Trigonal Ba2AgSi from first principles

The starting structure is a guess, made by putting other elements into a known structure and scaling its cell.

Our DFT code relaxed the cell in r2SCAN, with our DFT code's soft PAW datasets, plane waves to 500 eV, Gaussian smearing of 0.1 eV. That geometry also served for the hybrid HSE06 (our DFT code). A copy was also relaxed with PBEsol (our DFT code) and the machine-learned potential MACE-MPA-0.

Computing times, on virtual CPUs of a shared AMD EPYC server
Method | k-points | One run
r2SCAN (our DFT code) | 9×9×9 | 91 s on 1 CPU
r2SCAN (VASP) | 9×9×9 | not given
PBEsol (our DFT code) | 9×9×9 | 53 s on 1 CPU
r2SCAN+SOC (our DFT code) | 9×9×9 | 2.4 min on 2 CPUs
HSE06 (our DFT code) | 9×9×9 | 3.5 min on 12 CPUs
HSEsol (our DFT code) | 9×9×9 | 2.5 min on 12 CPUs
MACE-MPA-0 | n/a | under 1 s on 1 CPU
One run is the wall time to compute the 4-atom cell from scratch, at fixed geometry with those k-points, plus any analysis of its bands, orbitals and charges, which differs between methods.

The Fermi velocity is from interpolated bands, which at times puts it 10 to 20% too low. HSE06 tends to make a metal's bands too wide and its moments too large, so a GGA is often nearer to measurement. The density of states is a broadened average over interpolated bands, and can be 20% or more from the value at the Fermi level itself.

Property | r2SCAN | HSE06 | PBEsol | MACE-MPA-0
Formation energy (eV/atom) | −0.358 | n/a | −0.327 | −0.311
Volume per atom (Å³) | 41.44 | n/a | 38.90 | 41.05
Bulk modulus (GPa) | n/a | n/a | 15 | 20
Density of states at E_F (states/eV per atom) | 0.55 | 0.44 | 0.68 | n/a
Shear modulus (GPa) | n/a | n/a | 8 | 10
Highest phonon at Γ (cm⁻¹) | n/a | n/a | 236 | 182
Mean Fermi velocity (10⁵ m/s) | 3.1 | 3.5 | 2.6 | n/a

It has no band gap in r2SCAN. It has none in HSE06 or HSEsol either.

At 0 K, PBEsol finds no imaginary vibration at the zone centre.

The crystal is trigonal (R3m). Its primitive cell in POSCAR format:
Ba2AgSi
1.0
2.3233 4.024 0
-2.3233 4.024 0
0 -2.6827 8.8651
Si Ag Ba
1 1 2
Direct
0.2501 0.2501 0.7503
0.5836 0.5836 0.7509
0.995 0.995 0.9849
0.839 0.839 0.517